Relaxed structures: Fm-3m CsF(100) on I4/mmm Ba3In2O6(001)

1 cell of CsF(100) on 1 of Ba3In2O6(001), with [01-1] along [010]; the film is strained by −0.4% and −0.4% in the plane and +0.4% along its normal. The learned potential PET-MAD placed the film on the substrate, for up to three pairs of terminations. DFT then relaxed up to 6 Å on each side of the interface, with the rest of the substrate held and the rest of the film rigid, and the same atoms of each slab alone.

The interface (9 Ba, 7 Cs, 7 F, 6 In and 18 O atoms), relaxed in r2SCAN+rVV10:
47
Lattice="4.1927 0 0 0 4.1927 0 0 0 64" pbc="T T F"
O 2.092 2.101 6.584
Ba 0.002 4.19 6.905
In 2.096 2.098 8.643
O 2.096 0.001 9.044
O 4.192 2.096 9.041
Ba 4.192 4.191 10.852
O 2.096 0 12.666
O 0 2.096 12.666
In 2.096 2.096 13.06
Ba 0 0 14.804
O 2.096 2.096 15.142
O 0 0 17.35
Ba 2.096 2.096 17.688
In 0 0 19.432
O 2.096 0 19.826
O 0 2.096 19.826
Ba 2.096 2.096 21.632
O 2.096 0 23.438
O 0 2.096 23.438
In 0 0 23.832
Ba 2.096 2.096 25.576
O 0 0 25.914
O 2.096 2.096 28.122
Ba 0 0 28.46
In 2.096 2.096 30.204
O 2.096 0 30.599
O 0 2.096 30.599
Ba 4.191 0 32.404
O 4.19 2.096 34.222
O 2.093 4.191 34.223
In 2.094 2.094 34.603
Ba 0.001 4.186 36.367
O 2.086 2.101 36.668
F 0 4.184 39.082
Cs 2.098 2.085 39.42
Cs 0.008 4.173 42.352
F 2.106 2.075 42.467
F 0.009 0 45.372
Cs 2.105 2.096 45.372
Cs 0.009 0 48.36
F 2.105 2.096 48.36
F 0.009 0 51.347
Cs 2.105 2.096 51.347
Cs 0.016 0.008 54.343
F 2.104 2.104 54.413
F 0.004 0 57.251
Cs 2.103 2.098 57.364

The strained slab of Fm-3m CsF(100) alone (7 Cs and 7 F atoms), relaxed in r2SCAN+rVV10:
14
Lattice="4.1927 0 0 0 4.1927 0 0 0 32" pbc="T T F"
Cs 2.1 2.087 6.991
F 4.191 4.186 7.097
F 2.106 2.09 9.941
Cs 0.012 4.181 10.013
F 0.01 0.004 13.016
Cs 2.106 2.1 13.016
Cs 0.01 0.004 16.004
F 2.106 2.1 16.004
F 0.01 0.004 18.992
Cs 2.106 2.1 18.992
Cs 0.017 0.012 21.988
F 2.105 2.108 22.058
F 0.005 0.004 24.896
Cs 2.104 2.101 25.009
